Relaxed surfaces of Cm3NbO7 (C2221)

Miller indices refer to the conventional cell with roughly a = 10.8 Å, b = 7.6 Å, c = 7.6 Å. A slab's termination, or an adsorbate's site, needn't be the most stable one. Unless it was free, the lattice is the bulk crystal's, which may come from another functional.

A (110) slab (Cm12Nb4O28, net moment 0.4 μB), relaxed in r2SCAN with the first 18 atoms held:
44
Lattice="6.6347 0 0 0 7.6198 0 0 0 26.4565" pbc="T T F"
Cm 3.552 0.082 11.042
Cm 6.602 5.715 11.025
Cm 0.324 1.905 11.521
Cm 3.374 3.892 11.504
O 5.647 0 12.087
O 5.575 3.81 12.139
O 2.552 1.736 12.387
O 2.743 6.058 12.548
O 0.434 2.074 13.909
O 2.946 3.81 14.029
O 0.526 5.372 14.141
Nb 2.419 1.905 14.436
Cm 5.476 3.728 14.428
Nb 2.392 5.715 14.399
Cm 5.97 7.537 14.406
O 4.285 1.562 14.694
O 1.865 0 14.806
O 4.377 5.884 14.926
O 2.678 2.138 7.611
O 5.063 3.758 7.61
O 2.612 5.405 7.579
O 6.34 1.496 7.804
Cm 0.941 3.734 8.03
Cm 1.441 7.549 8.045
Nb 4.42 5.499 8.233
Nb 4.482 1.891 8.253
O 6.488 5.841 8.476
O 3.966 7.605 8.468
O 4.501 2.189 10.072
O 1.342 0.038 10.184
O 1.261 3.763 10.199
O 4.402 5.58 10.169
O 2.05 2.315 16.191
O 2.206 5.427 16.304
O 5.898 0.105 16.61
O 5.799 3.735 16.619
Cm 4.654 5.704 17.429
Cm 1.27 0.016 17.559
Cm 4.798 1.954 17.735
Cm 1.313 3.877 17.842
O 3.42 7.575 18.057
O 3.569 3.832 18.342
O 0.178 5.819 18.349
O 0.272 1.854 18.504

A (101) slab (Cm24Nb8O56), relaxed in r2SCAN with the first 38 atoms held:
88
Lattice="7.7446 0 0 0 13.1969 0 0 0 26.9141" pbc="T T F"
O 3.872 0.988 11.204
O 0 7.659 11.152
O 1.564 4.462 11.287
O 6.423 4.612 11.394
Cm 2.072 6.721 11.715
Cm 5.673 6.816 11.849
Cm 3.567 3.3 11.902
Nb 7.722 3.3 11.902
Cm 0.305 9.898 11.902
Nb 3.895 9.898 11.902
Cm 5.673 12.981 11.954
Cm 2.072 13.076 12.089
O 6.423 1.987 12.409
O 1.564 2.138 12.517
O 3.872 5.612 12.6
O 0 12.138 12.651
O 2.309 8.931 12.793
O 5.194 8.982 12.97
O 3.872 11.541 13.073
O 0 3.856 13.841
O 1.321 6.416 13.944
O 6.181 6.467 14.122
O 3.872 3.26 14.263
O 0 9.786 14.314
O 5.436 0.063 14.397
O 2.551 0.214 14.505
Cm 5.944 2.322 14.825
Cm 1.801 2.417 14.96
Nb 0.023 5.5 15.012
Cm 4.178 5.5 15.012
Nb 3.849 12.098 15.012
Cm 7.439 12.098 15.012
Cm 1.801 8.582 15.065
Cm 5.944 8.677 15.199
O 2.551 10.785 15.52
O 5.436 10.936 15.627
O 0 1.213 15.71
O 3.872 7.739 15.762
O 0.002 12.539 7.688
O 1.494 2.017 7.907
O 6.197 2.054 8.037
O 5.4 8.765 8.013
O 3.843 12.176 8.262
O 0.107 5.505 8.396
O 2.512 8.982 8.41
O 3.038 6.211 8.539
Nb 0.043 1.017 8.611
Cm 5.895 11.202 8.603
Cm 7.403 7.736 8.845
Nb 3.904 7.826 8.809
Cm 1.811 11.292 8.781
Cm 4.205 1.115 8.931
Cm 1.806 4.125 8.874
Cm 6.067 4.276 9.11
O 5.557 6.599 9.514
O 7.68 10.029 9.515
O 3.925 3.427 9.599
O 6.143 0.058 9.732
O 1.252 0.139 9.924
O 0.011 2.781 10.006
O 3.791 8.149 10.751
O 5.17 10.732 10.789
O 2.31 10.847 11.01
O 6.182 4.551 15.904
O 1.297 4.666 16.125
O 7.664 7.249 16.163
O 3.884 12.617 16.909
O 5.124 2.062 16.99
O 2.271 2.143 17.182
O 0.053 11.97 17.315
O 3.808 5.369 17.399
O 1.685 8.798 17.4
Cm 2.195 11.122 17.804
Cm 0.333 1.086 17.983
Cm 5.678 11.273 18.04
Cm 5.684 4.106 18.133
Nb 0.032 7.572 18.105
Cm 3.531 7.662 18.069
Nb 3.915 1.184 18.303
Cm 2.023 4.196 18.311
O 6.911 9.187 18.376
O 6.384 6.415 18.504
O 3.979 9.893 18.518
O 7.715 3.222 18.652
O 2.324 0.147 18.878
O 1.527 6.633 18.901
O 5.367 0.184 19.007
O 3.874 2.859 19.226

A (110) slab (Cm12Nb4O28), relaxed in r2SCAN with the first 19 atoms held:
44
Lattice="6.6347 0 0 0 7.6198 0 0 0 27.6562" pbc="T T F"
Nb 4.533 1.905 11.897
Cm 0.956 3.728 11.889
Nb 4.507 5.715 11.859
Cm 1.45 7.537 11.867
O 6.399 1.562 12.154
O 3.98 0 12.266
O 6.492 5.884 12.387
O 4.183 2.248 13.747
O 4.374 5.546 13.909
O 1.351 0 14.156
O 1.279 3.81 14.208
Cm 3.552 0.082 14.792
Cm 6.602 5.715 14.774
Cm 0.324 1.905 15.27
Cm 3.374 3.892 15.253
O 5.647 0 15.837
O 5.575 3.81 15.889
O 2.552 1.736 16.136
O 2.743 6.058 16.297
O 6.598 5.675 7.784
O 3.375 7.551 7.974
O 3.394 3.859 8.131
Cm 5.566 7.566 8.496
Cm 2.067 5.709 8.624
Cm 2.557 1.895 9.023
Cm 5.449 4.087 8.974
O 1.036 0.076 9.611
O 0.942 3.621 9.599
O 4.751 1.758 9.841
O 4.915 6.098 10.029
O 2.58 2.09 11.401
O 2.639 5.395 11.444
O 5.037 3.84 11.507
O 0.33 1.979 17.567
O 3.084 3.837 17.673
O 0.572 5.333 18.145
Nb 2.496 5.768 18.075
Cm 5.978 7.56 18.144
Cm 5.514 3.689 18.153
Nb 2.427 1.91 18.283
O 1.888 7.581 18.54
O 4.331 1.564 18.581
O 4.283 5.952 18.741
O 1.773 2.661 19.719

A (001) slab (Cm12Nb4O28), relaxed in r2SCAN with the first 22 atoms held:
44
Lattice="6.6347 0 0 -2.1146 6.2887 0 0 0 29.0004" pbc="T T F"
O -0.337 1.869 11.43
O 2.549 5.78 11.604
Nb 0.013 0.019 11.773
Cm 2.438 3.392 11.773
O 4.666 4.258 11.942
O 1.879 0.276 12.117
Cm -0.968 2.914 13.596
O 6.094 0.388 13.678
O 3.466 2.278 13.678
O 1.127 3.959 13.678
Cm 1.45 6.278 13.761
O 4.857 4.419 15.24
O 1.971 0.509 15.414
Cm 2.082 2.896 15.583
Nb 4.507 6.27 15.583
O -0.146 2.031 15.752
O 2.641 6.012 15.926
Cm 5.488 3.375 17.406
O 3.393 2.33 17.488
O 1.054 4.011 17.488
O -1.574 5.9 17.488
Cm 3.07 0.011 17.57
O 3.925 4.934 7.444
O -0.033 2.279 7.761
O 1.932 0.67 7.941
Cm 2.075 3.04 8.01
Nb 0.002 0.239 8.169
O 5.067 0.775 9.056
Cm 5.482 3.12 9.639
O 1.01 4.072 9.695
O 3.213 2.481 9.852
O -1.502 5.795 9.879
Cm 3.061 0.068 9.953
O -0.295 1.879 19.057
O 2.568 5.771 19.222
Cm 2.426 3.303 19.437
Nb -2.06 6.272 19.508
O 4.719 4.271 19.599
O 1.934 0.36 19.721
Cm -0.87 2.805 21.024
O 0.985 4.069 21.125
O 3.604 2.209 21.159
Cm 1.563 6.258 21.166
O 6.077 0.419 21.284

A (201) slab (Cm18Nb6O42), relaxed in r2SCAN with the first 29 atoms held:
66
Lattice="7.7446 0 0 -3.8723 9.332 0 0 0 29.2916" pbc="T T F"
Cm -0.305 1.556 11.906
Nb 3.849 1.556 11.906
O 3.872 8.476 12.019
O 2.551 0.488 12.823
O 5.194 5.175 12.793
O 5.436 0.665 12.874
O 2.309 5.282 12.944
Cm -2.072 7.591 13.128
Cm 2.072 7.725 13.223
O 3.872 2.727 13.55
O 0 2.306 14.146
Cm 0.305 4.667 14.106
Nb 3.895 4.667 14.106
O 0 7.028 14.066
O 3.872 6.607 14.662
Cm 2.072 1.609 14.989
Cm 5.673 1.743 15.084
O 2.309 4.052 15.268
O -2.309 8.669 15.338
O 5.194 4.159 15.418
O 2.551 8.846 15.389
O 3.872 0.859 16.193
Cm -0.305 7.778 16.305
Nb 3.849 7.778 16.305
O 0 5.365 16.418
O 1.321 2.064 17.192
O 2.551 6.71 17.222
O 6.181 2.172 17.343
O -2.309 6.887 17.273
O 3.958 1.962 7.847
O 1.529 8.141 8.643
O -1.547 8.296 8.657
Cm 5.58 1.054 8.87
Cm 2.269 1.241 8.925
O -0.011 5.623 9.291
O 0.05 0.911 9.62
Nb 0.019 7.489 9.618
Cm 4.173 7.78 9.846
O 3.847 5.585 9.958
O 3.887 0.299 10.339
Cm -1.861 4.75 10.639
Cm 1.822 4.898 10.733
O 5.457 2.404 10.859
O 2.565 2.59 10.895
O -1.591 7.102 10.944
O 1.218 7.168 11.138
O -0.016 3.941 11.827
Cm 1.809 4.393 17.514
Cm -1.782 4.528 17.582
O 3.879 8.966 17.914
Cm 4.221 1.486 18.348
O 0.037 8.554 18.408
Nb 0.076 1.558 18.671
O 3.871 3.805 18.657
O 0.035 3.588 19.06
Cm 2.059 7.855 19.359
Cm -1.959 7.917 19.486
O 6.183 0.907 19.6
O 1.494 0.943 19.72
O 1.849 5.419 19.72
O -1.82 5.376 19.846
Nb 0.048 5.213 20.508
O 3.893 7.088 20.488
Cm 3.855 4.945 20.608
O 0.027 7.111 20.664
O 0.184 4.506 22.087
